Relaxed surfaces of Ge3HfMgO9 (P-1)

Miller indices refer to the conventional cell with roughly a = 5.5 Å, b = 7.0 Å, c = 8.9 Å, alpha = 95.5°, beta = 113.8°, gamma = 108.7°. A slab's termination, or an adsorbate's site, needn't be the most stable one. Unless it was free, the lattice is the bulk crystal's, which may come from another functional.

A (010) slab (24 Ge, 8 Hf, 8 Mg and 72 O atoms), relaxed in r2SCAN with the first 42 atoms held:
112
Lattice="8.3404 0 0 2.6292 10.7132 0 0 0 27.6197" pbc="T T F"
Ge 4.621 4.13 11.625
Ge 5.936 9.486 11.625
Mg 7.839 3.613 11.841
Mg 9.154 8.969 11.841
Hf 5.999 1.041 12.494
O 2.06 1.886 12.547
Hf 7.314 6.397 12.494
O 3.375 7.243 12.547
O 7.731 1.927 12.71
O 4.651 2.514 12.677
O 9.045 7.284 12.71
O 5.965 7.871 12.677
Ge 0.696 0.596 12.83
O 3.179 4.434 12.842
Ge 2.011 5.952 12.83
O 4.493 9.791 12.842
O 5.925 4.812 12.892
O 7.24 10.169 12.892
O 8.86 4.8 13.025
O 10.175 10.156 13.025
Ge 3.231 2.771 13.81
Ge 4.545 8.128 13.81
O 5.942 0.743 14.594
O 7.256 6.1 14.594
O 0.536 0.731 14.727
O 1.851 6.087 14.727
O 3.283 1.109 14.778
Ge 5.766 4.947 14.789
O 4.597 6.465 14.778
Ge 7.08 10.304 14.789
O 1.811 3.028 14.943
O 7.071 3.616 14.91
O 3.126 8.385 14.943
O 8.386 8.972 14.91
O 4.401 3.657 15.073
Hf 8.803 4.502 15.126
O 5.716 9.014 15.073
Hf 10.117 9.859 15.126
Mg 6.962 1.93 15.779
Mg 8.277 7.287 15.779
Ge 1.841 1.413 15.995
Ge 3.155 6.77 15.995
O 2.607 4.07 7.901
O 7.986 3.537 8.019
O 5.332 3.959 8.327
O 8.521 9.28 8.331
O 5.46 9.996 8.3
O 4.903 1.567 8.358
O 9.136 5.938 8.427
O 6.365 7.406 8.378
O 3.175 9.397 8.36
O 7.86 0.797 8.464
Ge 3.837 3.007 8.538
Ge 4.855 8.356 8.708
Ge 1.304 0.269 8.778
O 2.23 1.76 8.791
Ge 1.06 4.254 8.761
O 3.837 6.898 8.816
Hf 6.675 2.473 8.989
Mg 5.631 5.695 9.068
Ge 9.912 9.865 9.199
Mg 7.188 10.524 9.206
Hf 8.197 7.376 9.321
O 10.093 8.354 10.237
O 3.568 3.135 10.38
O 0.893 3.315 10.354
O 6.395 0.189 10.55
O 7.379 5.904 10.543
O 4.674 8.532 10.509
Ge 3.382 7 10.638
O 0.93 0.569 10.664
Ge 2.217 1.915 10.715
O 7.371 8.749 10.74
O 3.465 0.406 10.782
O 6.186 3.146 10.828
O 4.687 5.645 10.757
O 2.043 5.881 10.961
O 5.733 5.018 16.659
O 9.93 7.754 16.792
O 4.311 10.494 16.838
O 8.746 2.15 16.88
O 3.089 5.255 16.862
Ge 5.559 8.984 16.904
Ge 4.394 3.9 16.982
O 6.846 10.331 16.956
O 3.102 2.368 17.111
O 8.738 4.996 17.077
O 9.721 10.71 17.07
O 4.208 7.765 17.24
O 6.883 7.584 17.265
O 6.023 2.545 17.383
Hf 7.92 3.524 18.299
Mg 0.588 0.375 18.414
Ge 6.205 1.035 18.421
Mg 2.145 5.204 18.552
Hf 9.441 8.427 18.631
O 3.94 4.002 18.804
O 5.546 9.14 18.829
Ge 6.472 10.63 18.842
Ge 2.921 2.544 18.912
Ge 6.716 6.646 18.859
Ge 3.939 7.892 19.082
O 1.411 3.493 19.242
O 6.98 4.961 19.193
O 8.256 10.102 19.156
O 2.316 0.904 19.32
O 4.601 1.502 19.259
O 7.595 1.62 19.289
O 2.444 6.94 19.293
O 2.873 9.333 19.262
O 8.131 7.362 19.601
O 5.169 6.829 19.718

A (010) slab (12 Ge, 4 Hf, 4 Mg and 36 O atoms), relaxed in r2SCAN with the first 20 atoms held:
56
Lattice="5.5156 0 0 -1.9879 8.1001 0 0 0 26.8352" pbc="T T F"
Mg 0.139 6.752 11.057
Hf 3.075 5.578 11.709
O 3.193 1.551 11.762
O 1.965 3.917 11.892
O 1.801 7.049 11.925
Ge 4.771 0.534 12.046
O 0.451 2.03 12.057
O -0.57 4.608 12.108
O -1.257 7.461 12.241
Ge 2.054 2.477 13.025
O 3.377 5.593 13.81
O 4.678 0.347 13.943
O 3.656 2.924 13.993
Ge -0.663 4.42 14.005
O 0.319 6.006 14.125
O 2.143 1.037 14.158
O 0.915 3.403 14.288
Hf -0.955 7.476 14.341
Mg 1.981 6.302 14.994
Ge 3.704 1.451 15.21
O 1.342 1.348 7.118
O 0.751 4.074 7.448
O 3.108 4.366 7.519
O 0.199 6.559 7.599
O 3.131 7.403 7.734
Ge 2.006 2.905 7.781
O 3.508 1.86 8.06
Ge -0.764 7.953 8.061
Hf 1.994 5.865 8.294
Mg -0.748 4.717 8.481
O 2.137 0.095 9.622
O 1.766 2.709 9.638
O 3.601 5.815 9.805
Ge 3.308 1.605 9.879
O 4.512 3.187 9.876
O 0.856 5.199 9.971
O 4.796 0.608 10.193
Ge 0.49 3.525 10.837
O -0.717 4.346 15.967
O -0.26 1.729 16.122
O 1.268 7.86 16.087
Ge 0.845 3.341 16.184
O -1.558 6.888 16.23
O 2.465 2.283 16.374
O 1.976 4.909 16.377
Ge 3.548 5.302 17.274
Mg 5.356 0.324 17.56
Hf 0.799 7.219 17.924
O 0.91 3.14 18.083
Ge 2.541 2.116 18.177
O -0.394 5.575 18.345
O 2.607 6.529 18.35
O 3.537 3.695 18.448
O 1.493 0.605 18.471
O 3.834 0.96 18.582
Ge -0.284 3.952 19.359

A (01-1) slab (24 Ge, 8 Hf, 8 Mg and 72 O atoms), relaxed in r2SCAN:
112
Lattice="9.0278 0 0 -0.3908 11.0242 0 0 0 26.3299" pbc="T T F"
O 1.631 6.983 7.226
O 0.199 0.877 7.431
O 3.014 10.362 7.785
O 6.106 10.735 7.799
O 3.406 4.72 7.92
O 0.42 3.864 8.21
O 6.726 4.757 8.255
Ge 7.79 0.763 8.371
Mg 2.436 8.298 8.403
O 0.436 9.153 8.449
Hf 1.546 5.607 8.451
Hf 1.233 10.985 8.546
Ge 4.597 10.311 8.623
Ge 5.032 4.722 8.69
O 6.959 7.795 9.039
O 7.1 2.199 9.062
Mg 2.722 3.142 9.089
O 4.425 8.638 9.062
O 4.687 3.054 9.225
Ge 8.045 3.98 9.342
Ge 8.069 9.015 9.565
O 2.36 1.401 9.716
O 4.743 6.094 9.808
O 2.237 6.963 9.823
O 8.241 10.928 9.785
O 4.872 0.529 9.886
O -0.119 5.407 10.162
Ge 5.594 7.732 10.296
Ge 5.738 2.251 10.474
O 2.406 4.507 10.456
O 2.001 10.11 10.495
O 0 2.852 10.68
O 6.537 3.898 10.813
O 6.32 9.43 10.784
O -0.086 8.458 10.977
Ge 3.376 0.573 11.096
Ge 3.203 6.119 11.08
O 6.621 6.679 11.507
Mg 8.771 1.176 11.585
O 4.241 2.16 11.625
Mg 8.581 6.701 11.635
O 4.157 7.683 11.596
O 6.773 1.208 11.65
Hf 0.859 4.207 11.777
O 4.326 4.972 12.156
Hf 0.835 9.719 12.163
O 4.156 10.409 12.184
O 1.894 0.7 12.289
Ge 6.247 5.086 12.287
O 1.747 6.134 12.318
Ge 6.081 10.472 12.287
O 8.118 4.775 12.746
O 7.987 10.371 12.7
O 2.154 3.176 12.982
O 2.13 8.606 13.069
Ge 3.965 3.364 13.171
Ge 3.959 8.723 13.159
O 5.793 3.481 13.261
O 5.769 8.912 13.348
O 8.964 1.716 13.63
O -0.195 7.312 13.584
O 6.42 0.363 14.041
Ge 1.843 1.615 14.043
O 6.176 5.954 14.012
Ge 1.676 7.001 14.043
O 3.768 1.679 14.146
Hf 7.089 2.368 14.167
O 3.598 7.115 14.174
Hf 7.064 7.881 14.553
O 3.766 4.405 14.734
Mg 8.37 5.386 14.695
O 3.682 9.928 14.705
O 1.15 10.879 14.68
Mg 8.18 10.912 14.745
O 1.302 5.408 14.823
Ge 4.938 0.49 15.234
Ge 4.72 5.968 15.25
O 8.009 3.63 15.353
O 1.603 2.657 15.546
O 1.387 8.19 15.517
O 7.923 9.235 15.65
O 5.923 1.978 15.835
O 5.518 7.58 15.874
Ge 2.185 9.837 15.856
Ge 2.329 4.355 16.034
O 8.043 6.681 16.168
O 3.442 0.534 16.444
O 8.71 1.159 16.544
O 5.686 5.124 16.507
O 3.18 5.994 16.521
O 5.563 10.687 16.614
Ge 8.882 3.072 16.765
Ge -0.121 8.107 16.988
O 3.237 9.033 17.105
Mg 5.202 8.945 17.241
O 3.498 3.449 17.268
O 0.965 4.292 17.291
O 0.823 9.888 17.268
Ge 2.891 7.366 17.64
Ge 3.327 1.776 17.707
Hf 6.691 1.102 17.784
O 7.487 2.934 17.881
Mg 5.488 3.79 17.927
Hf 6.377 6.48 17.879
Ge 0.524 0.3 17.959
O 1.197 7.33 18.075
O 7.503 8.224 18.12
O 4.518 7.367 18.41
O 1.817 1.353 18.531
O 4.91 1.725 18.545
O 8.115 0.186 18.898
O 6.292 5.105 19.104

A (10-3) slab (24 Ge, 8 Hf, 8 Mg and 72 O atoms), relaxed in r2SCAN with the first 46 atoms held:
112
Lattice="6.9186 0 0 0.6426 13.9899 0 0 0 26.2111" pbc="T T F"
O 2.912 3.43 11.2
O 0.602 4.423 11.241
Mg 5.806 5.364 11.411
Hf 2.42 5.512 11.352
O 1.707 0.81 11.502
Ge 1.196 2.638 11.463
Ge 0 0 11.649
Ge 3.459 0 11.649
O 6.377 1.831 11.621
Ge 4.656 2.667 11.586
Ge 2.905 11.323 11.712
O 1.184 12.159 11.677
Ge 6.365 11.352 11.835
O 5.855 13.18 11.797
Hf 5.141 8.478 11.946
Mg 1.756 8.626 11.888
O 6.959 9.566 12.058
O 4.649 10.56 12.099
O 6.114 6.878 12.515
O 4.961 4.12 12.65
O 3.914 1.437 12.847
O 3.388 7.907 12.886
O 3.442 12.777 12.858
O 2.333 10.39 13.325
O 1.165 2.871 13.364
O 2.279 5.52 13.354
O 0.118 0.187 13.561
O 6.526 11.42 13.696
O 1.073 7.738 14.113
O 5.681 8.731 14.153
Mg 3.966 9.671 14.324
Hf 0.58 9.819 14.265
O 6.786 5.117 14.414
Ge 6.275 6.946 14.376
O 4.537 6.138 14.534
Ge 2.817 6.975 14.499
Ge 0.422 1.64 14.625
O 5.621 2.476 14.59
Ge 1.62 4.307 14.562
Ge 5.079 4.307 14.562
Ge 3.883 1.669 14.748
O 3.372 3.498 14.709
Mg 6.834 12.934 14.8
Hf 3.301 12.785 14.859
O 2.166 0.877 15.011
O 5.12 13.874 14.97
O 5.354 8.103 7.503
O 6.536 10.858 7.555
O 6.117 2.225 7.882
O 3.109 2.377 7.878
O 4.675 5.312 7.931
O 3.154 13.876 7.983
O 5.36 13.005 8.302
Mg 1.063 1.135 8.442
Hf 4.444 1.133 8.373
O 4.006 10.485 8.351
Ge 5.824 9.518 8.465
Mg 3.369 4.111 8.641
O 2.9 7.837 8.583
O 1.865 11.476 8.586
Ge 3.618 12.311 8.618
Ge 4.776 6.898 8.746
O 0.758 8.819 8.734
Ge 6.956 12.138 8.801
Hf 6.682 4.017 8.902
O 1.776 5.265 8.884
Ge 2.414 9.668 8.868
Ge 1.246 7.025 9.055
O 6.511 6.251 9.232
O 7.502 13.74 9.533
O 1.006 2.632 9.629
O 5.221 8.558 9.928
O 6.284 11.079 10.044
O 5.162 3.672 10.092
O 4.131 1.174 10.39
O 3.6 12.532 10.448
O 4.135 6.244 10.51
O 2.569 9.87 10.651
O 1.44 7.127 10.819
O 4.282 11.171 15.392
O 3.153 8.427 15.56
O 1.587 12.053 15.701
O 0.948 3.133 15.821
O 2.122 5.765 15.763
O 6.835 0.636 16.119
O 6.356 7.219 16.167
O 0.5 9.739 16.283
O 4.073 1.675 16.582
O 5.138 4.558 16.678
O 6.129 12.046 16.979
Ge 4.476 11.273 17.156
Hf 5.315 0.29 17.309
Ge 3.307 8.629 17.343
O 3.946 13.032 17.327
Ge 5.684 6.159 17.41
O 4.964 9.478 17.477
Ge 0.946 11.399 17.465
Mg 1.71 0.196 17.57
Ge 2.104 5.987 17.593
O 3.857 6.821 17.625
O 2.822 10.46 17.628
Ge 6.816 8.779 17.746
Hf 0.635 3.174 17.838
Mg 4.015 3.173 17.769
O 0.361 5.292 17.909
O 1.715 7.812 17.86
O 2.567 4.422 18.228
O 1.97 1.93 18.333
O 5.88 2.082 18.329
O 1.046 12.985 18.28
O 6.104 7.439 18.656
O 7.286 10.195 18.708

A (10-2) slab (18 Ge, 6 Hf, 6 Mg and 54 O atoms), relaxed in r2SCAN with the first 32 atoms held:
84
Lattice="6.9186 0 0 2.4824 10.111 0 0 0 27.0894" pbc="T T F"
O 3.372 2.468 11.438
Ge 1.62 3.286 11.53
Ge 5.079 3.286 11.53
O 6.786 4.104 11.622
O 4.537 5.047 12.03
Ge 6.275 5.866 12.112
O 7.991 6.7 12.088
O 2.333 9.467 12.098
Ge 2.817 5.858 12.238
O 0.96 1.777 12.338
O 5.681 7.64 12.413
O 4.044 0.235 12.749
Mg 3.966 8.491 12.847
Hf 7.499 8.65 12.833
O 2.074 4.317 13.09
O 5.197 2.914 13.414
O 3.121 6.943 13.675
O 6.244 5.541 13.999
Mg 4.352 1.367 14.243
Hf 0.819 1.208 14.256
O 4.274 9.623 14.34
O 2.637 2.218 14.677
O 7.358 8.081 14.752
Ge 5.501 4 14.852
O 5.985 0.391 14.992
O 7.245 3.158 15.002
Ge 2.043 3.992 14.978
O 3.781 4.81 15.059
O 1.532 5.754 15.468
Ge 3.239 6.572 15.56
Ge 6.698 6.572 15.56
O 4.946 7.39 15.651
O 1.321 1.145 7.252
Ge 6.645 0.196 7.456
O 5.928 2.007 7.721
O 3.085 3.253 7.914
O 7.781 4.269 8.096
O 4.482 5.999 8.075
Ge 1.364 2.576 8.182
O 4.69 7.439 8.276
Ge 4.499 2.376 8.618
O 8.455 6.815 8.608
Hf 2.611 5.318 8.746
Mg 6.185 5.153 8.803
O 3.688 0.96 9.191
O 2.502 9.852 9.356
O 4.978 3.737 9.667
O 1.12 2.263 9.963
Mg 8.643 8.122 9.997
Hf 5.134 7.991 10.173
O 6.143 6.311 10.32
O 6.962 9.004 10.621
O 2.287 4.776 10.67
Ge 0.39 0.671 10.858
Ge 3.83 0.657 10.969
O 5.603 1.54 10.991
O 3.389 7.214 10.952
O 4.601 9.926 10.994
O 4.984 2.577 16.079
O 2.751 8.347 16.09
Ge 4.444 9.214 16.12
Ge 8.012 9.164 16.155
O 6.171 9.938 16.316
O 6.026 5.097 16.43
O 1.336 0.806 16.502
O 1.996 3.569 16.762
Hf 3.263 2.126 17.064
O 7.335 7.6 17.136
Mg 6.649 1.696 17.268
O 3.28 6.169 17.393
O 8.119 10.05 17.745
O 4.723 8.726 17.966
Mg 2.239 4.616 18.327
O 3.922 3.599 18.432
Hf 5.689 4.522 18.386
Ge 6.38 9.664 18.415
O 6.825 3.034 18.604
Ge 3.962 7.245 18.641
O 3.25 1.072 18.788
Ge 7.816 7.282 18.908
O 7.619 5.582 19.018
O 5.05 6.213 19.455
O 2.5 7.747 19.46
O 6.811 8.503 19.657

A (1-11) slab (18 Ge, 6 Hf, 6 Mg and 54 O atoms), relaxed in r2SCAN with the first 30 atoms held:
84
Lattice="7.2685 0 0 1.4371 10.6483 0 0 0 25.5588" pbc="T T F"
O 7.938 8.175 10.774
O 6.984 10.374 11.142
O 6.025 3.226 11.401
Hf 4.839 1.544 11.608
O 4.831 5.686 11.572
O 2.878 0.738 11.719
Ge 1.412 9.662 11.718
O 5.485 8.269 11.798
Ge 3.871 7.297 12.005
O 2.258 6.325 12.211
O 3.427 3.208 12.29
Ge 6.331 4.933 12.291
Hf 1.467 2.402 12.402
O 2.912 8.908 12.438
O 0.281 0.72 12.609
O 0.759 4.221 12.867
O 7.074 6.419 13.235
Mg 3.742 10.426 13.332
O 7.759 9.17 13.356
O 4.879 1.603 13.564
Ge 6.196 8.093 13.55
Ge 1.454 5.622 13.826
O 4.567 7.096 13.772
O 5.61 4.147 13.88
Ge 3.981 3.151 14.101
O 5.298 9.641 14.088
Mg 6.434 0.817 14.319
O 2.418 2.073 14.295
O 3.103 4.824 14.417
O 2.15 7.023 14.785
O 3.157 3.315 7.415
O 6.004 1.921 7.692
O 7.717 4.397 7.745
O 3.933 6.454 7.731
O 2.734 8.783 7.743
Hf 2.404 5.132 7.953
O 1.375 0.787 8.2
Ge 4.591 2.685 8.197
Mg 0.444 2.529 8.436
O 7.322 9.699 8.543
Ge 1.741 10.012 8.495
O 1.08 6.653 8.668
Ge 3.982 7.984 8.7
Hf 6.497 5.65 8.776
O 5.112 4.213 9.007
O 5.747 7.589 9.06
O 4.726 9.738 9.476
O 3.906 1.829 9.661
Ge 2.321 0.728 9.912
O 2.459 4.947 9.88
Ge 6.382 9.022 10.043
O 2.27 10.212 10.217
O 1.347 2.249 10.335
O 3.213 7.454 10.252
Ge 1.535 6.518 10.473
Mg 4.021 4.208 10.712
O 7.23 5.529 10.651
O 2.506 10.52 15.044
O 7.255 2.349 15.21
Hf 1.395 8.831 15.242
O 0.683 4.979 15.372
Ge 3.895 6.227 15.393
O 6.725 7.985 15.403
Ge 6.362 3.993 15.658
O 7.157 10.51 15.82
O 4.674 3.008 15.861
Ge 1.274 1.454 16.137
O 5.452 5.597 16.067
Hf 5.251 9.48 16.086
O 2.976 0.667 16.53
O 4.077 7.838 16.465
O 2.984 5.537 16.963
Ge 1.343 4.751 17.103
Mg 6.516 6.939 17.106
Ge 3.886 2.079 17.154
O 2.245 2.904 17.163
O 1.485 8.925 17.233
O 7.056 3.869 17.339
O 0.402 0.86 17.619
Ge 7.615 10.54 17.555
Mg 2.446 7.307 17.705
O 6.272 9.306 17.87
O 8.087 6.234 18.002
O 5.074 1.384 18.183

A (20-1) slab (30 Ge, 10 Hf, 10 Mg and 90 O atoms), relaxed in r2SCAN:
140
Lattice="6.9186 0 0 -3.3532 15.9239 0 0 0 27.71" pbc="T T F"
O 1.223 2.055 7.264
O -1.693 10.133 7.483
O 3.106 8.367 7.736
O 3.924 3.979 8.048
O -2.431 13.581 8.039
O 4.66 1.081 8.109
O 1.002 6.706 8.089
O -0.04 14.635 8.16
Hf 2.775 2.278 8.269
Mg 6.404 2.334 8.257
Ge 4.703 8.715 8.379
O -0.566 4.555 8.466
Ge 1.701 8.182 8.744
Hf -2.343 11.688 8.669
O 5.247 7.042 8.8
Ge 4.67 5.321 8.89
O 0.548 9.509 8.949
O 2.86 10.891 8.857
Ge -1.687 14.891 8.93
Ge 1.418 15.335 8.935
Mg 1.164 11.724 8.978
Ge 1.002 5.228 9.077
O 3.308 15.606 9.391
O 2.183 0.686 9.479
O 1.621 3.581 9.483
O 2.924 5.817 9.676
O 1.729 13.491 9.669
O -0.628 11.872 9.846
O 4.906 9.499 9.994
O 6.143 2.105 10.267
O 2.181 8.201 10.483
O 1.116 15.859 10.643
O 5.164 5.01 10.708
O -1.336 14.514 10.682
O 0.638 5.946 10.754
Mg 3.191 10.034 10.804
O 3.951 12.353 10.792
Hf -0.131 9.924 10.891
Ge 6.28 0.385 11.12
O 1.577 11.135 11.243
Ge 2.747 0.307 11.259
Ge 2.439 6.497 11.33
O 3.367 2.138 11.424
Mg 1.658 3.238 11.406
Ge 2.179 12.999 11.363
Ge -1.023 6.455 11.54
Ge -1.297 12.802 11.503
Hf 5.131 3.133 11.582
O 1.045 0.982 11.758
O -0.361 8.11 11.846
O 4.162 7.03 11.947
O 2.935 14.642 12.049
O 2.583 4.825 12.233
O -1.125 11.099 12.166
O 0.426 13.345 12.178
O 0.075 3.508 12.594
O 5.688 1.291 12.686
O 3.47 9.508 12.705
O 1.916 7.297 12.972
O -0.339 15.819 13.011
O -0.553 6.059 13.228
O 2.703 12.511 13.182
O -1.81 13.546 13.215
O 4.673 3.863 13.526
Ge 3.642 7.883 13.556
Mg 4.002 1.439 13.694
Ge 0.236 7.787 13.713
Hf 0.651 1.569 13.777
O 0.746 9.582 13.767
O 2.379 2.659 13.943
Hf 2.474 10.672 13.933
Ge -0.114 14.082 13.855
Ge 3.345 14.082 13.855
Ge 2.889 4.454 13.997
Mg -0.877 10.802 14.016
Ge -0.517 4.358 14.154
O -1.548 8.378 14.184
O 3.678 6.182 14.482
O 1.582 14.619 14.495
O -2.931 15.654 14.528
O 1.209 4.944 14.738
O 0.111 12.345 14.699
O -0.345 2.733 15.005
O 4.355 10.95 15.024
O 3.05 8.733 15.116
O 4.25 1.142 15.544
O 0.542 7.416 15.477
O -0.654 14.82 15.532
O 3.755 13.523 15.661
O -1.037 5.211 15.763
O 3.486 4.131 15.864
O 2.08 11.259 15.952
Hf 4.912 9.108 16.128
Ge 4.148 5.786 16.17
Ge 1.069 15.362 16.207
Mg 1.467 9.002 16.304
O -0.242 10.103 16.286
Ge -2.407 15.166 16.347
Ge 0.686 5.744 16.38
O 1.548 1.106 16.467
Ge 0.378 11.934 16.451
Ge 3.763 11.856 16.59
Hf 3.256 2.317 16.819
Mg -0.066 2.207 16.906
O 2.739 15.812 16.918
O 2.487 6.295 16.956
O 4.879 7.231 17.002
O 1.108 13.651 17.029
O -1.344 12.306 17.067
O 0.944 4.04 17.227
O 3.901 10.136 17.443
O 5.137 2.742 17.716
O 3.753 0.368 17.864
O 0.201 6.424 18.034
O -1.957 14.674 18.041
O 1.504 8.66 18.227
O 0.942 11.555 18.231
O 3.383 12.559 18.319
Ge 2.123 7.013 18.633
Mg 1.961 0.517 18.732
O 2.577 2.732 18.761
Ge 5.374 6.92 18.82
Ge -1.646 12.83 18.775
Ge 1.459 13.274 18.78
O 0.265 1.35 18.853
O 4.797 5.199 18.91
Hf 5.468 0.553 19.041
Ge 1.424 4.059 18.966
O 3.691 7.686 19.244
Ge 5.341 3.526 19.331
Hf 0.35 9.963 19.441
Mg 3.64 9.907 19.453
O 2.123 5.535 19.621
O -1.535 11.16 19.601
O -0.189 13.53 19.55
O -0.799 8.262 19.662
O 2.203 14.584 19.671
O 0.019 3.874 19.974
O 4.818 2.108 20.227
O 1.902 10.185 20.446

A (1-10) slab (18 Ge, 6 Hf, 6 Mg and 54 O atoms), relaxed in r2SCAN with the first 36 atoms held:
84
Lattice="7.2685 0 0 -3.3972 8.1557 0 0 0 29.6754" pbc="T T F"
Ge 3.981 5.382 11.846
O 4.879 3.757 12.057
O 0.65 7.562 12.255
O 1.475 0.263 12.542
O 2.418 4.504 12.501
Mg 2.305 2.021 12.665
Ge -0.963 6.784 12.874
Mg -0.834 3.391 13.084
O 6.322 0.908 13.247
O -0.004 5.149 13.206
O 4.692 6.006 13.493
O 3.861 1.655 13.692
Ge 4.759 0.03 13.902
O 1.191 2.872 14.152
Ge 1.496 4.796 14.186
O 2.239 6.548 14.367
O -0.268 7.393 14.545
O 5.861 3.252 14.956
O 3.193 4.416 15.02
Hf 0.004 1.459 15.088
Ge 3.888 6.098 15.252
Hf 3.901 2.582 15.415
O 5.312 0.788 15.548
O -2.685 7.78 15.484
O 0.776 4.803 15.959
O -1.731 5.648 16.137
Ge -0.988 7.4 16.317
O 2.715 1.168 16.352
Ge -0.853 4.01 16.602
O 0.045 2.385 16.812
O 3.084 6.19 17.011
O 4.852 3.133 17.257
O 0.512 7.047 17.298
Mg 4.74 0.649 17.42
Ge 1.471 5.412 17.63
Mg 1.6 2.019 17.839
O 1.479 0.731 7.593
Mg 4.115 4.533 8.336
O -2.223 6.319 8.367
O 4.005 2.457 8.457
Ge -3.068 7.916 8.524
O 2.535 7.434 8.64
O 1.503 3.115 8.785
Ge 2.437 1.557 8.957
O -1.216 4.264 9.362
O -0.091 7.849 9.459
Ge -0.89 6.071 9.603
O 0.858 0.565 9.992
O 0.86 5.762 10.09
O 3.454 4.668 10.17
Hf 4.888 2.828 10.325
Ge 1.56 7.471 10.323
Hf 1.484 3.868 10.549
O 5.591 0.991 10.676
O 2.905 2.167 10.745
O -1.639 6.176 11.226
O 3.121 7.016 11.368
Ge -0.029 0.623 11.621
O 0.265 2.548 11.58
O 2.388 3.799 17.858
O -1.856 7.728 18.099
O -0.144 4.627 18.243
O 6.25 0.264 18.511
Ge 3.828 6.909 18.661
O 3.47 1.598 18.9
Ge 3.845 3.474 18.92
O 4.655 5.21 19.042
O 2.062 5.995 19.292
O 0.849 1.913 19.668
Ge -0.992 4.702 19.822
O 5.503 3.109 19.935
Hf 2.426 0.225 20.107
Hf 6.123 1.182 20.351
O -3.015 7.523 20.418
O 3.07 3.757 20.533
O -0.597 6.297 20.548
O 1.05 8.056 20.678
Ge 1.639 2.89 20.945
Ge 1.258 6.222 20.899
O 0.478 4.27 21.02
O 2.226 1.414 21.723
O 6.621 1.102 22.166
O 2.204 6.109 22.305
Mg 3.582 7.409 22.301

A (011) slab (18 Ge, 6 Hf, 6 Mg and 54 O atoms), relaxed in r2SCAN with the first 30 atoms held:
84
Lattice="5.5156 0 0 1.2199 11.6149 0 0 0 28.1604" pbc="T T F"
O 3.789 3.662 11.86
O 0.73 4.179 11.9
O 4.82 10.344 12.299
O 2.016 11.01 12.326
Hf 5.063 2.31 12.477
O 2.143 6.628 12.6
O 4.678 5.931 12.794
Ge 2.391 0.096 12.875
Ge 6.416 9.629 13.066
O 1.418 1.711 13.339
Ge 3.704 7.547 13.258
O 3.953 1.015 13.533
Hf 1.033 5.333 13.656
O 5.299 8.247 13.807
O 2.496 8.914 13.834
O 5.365 3.463 14.232
O 2.307 3.981 14.273
O 6.401 10.573 14.709
O 3.659 11.135 14.697
Mg 3.969 4.702 14.842
Ge 1.325 2.584 15.033
O 3.391 6.658 14.964
Ge 4.042 0.421 15.267
Ge 2.463 9.872 15.5
O 5.913 5.798 15.569
Mg 5.334 7.755 15.692
O 5.644 1.322 15.837
O 2.903 1.884 15.824
O 1.481 8.476 16.26
O 3.938 8.993 16.301
O 4.357 10.34 7.163
O 4.95 7.075 7.301
O 1.872 5.592 7.796
Hf 3.775 8.669 7.984
O 4.484 1.743 8.087
Ge 6.178 6.816 8.526
Hf 3.338 0.129 8.557
O 1.47 0.88 8.557
Ge 0.396 2.248 8.944
Ge 2.872 4.736 8.958
O 2.103 7.868 9.017
O 4.583 4.224 9.25
O 1.826 3.361 9.345
O 5.131 8.313 9.304
O 3.484 10.107 9.619
O 5.892 10.83 9.773
O 3.2 5.856 10.348
O 6.111 6.197 10.254
Mg 2.147 11.434 10.392
O 0.205 1.817 10.655
Ge 4.92 9.519 10.658
Ge 2.106 7.357 10.896
Ge 4.779 5.051 11.105
O 2.689 0.884 11.207
Mg 2.13 2.768 11.306
O 0.958 8.712 11.432
O 3.664 8.174 11.479
O 1.295 3.592 16.682
O 3.972 4.205 16.798
Hf 2.827 7.264 16.938
O 5.328 11.418 16.941
O 2.503 10.77 17.152
Ge 5.615 4.897 17.25
Ge 2.748 2.736 17.449
Ge 0.237 0.557 17.657
O 4.802 6.575 17.748
O 1.76 5.882 17.948
Hf 4.406 10.022 18.203
O 1.56 1.604 18.332
O 4.148 2.059 18.39
O 3.066 8.382 18.632
O 5.603 4.37 19.049
O 6.231 11.276 19.133
O 5.627 8.699 19.313
O 2.769 3.94 19.479
Ge 5.053 7.05 19.498
Mg 1.867 9.718 19.503
Ge 4.453 3.269 19.733
Ge 2.222 5.618 19.658
O 3.549 10.814 19.756
Mg 3.536 0.718 20.021
O 3.685 6.348 20.356
O 0.912 6.425 20.483
O 4.396 2.201 21.038
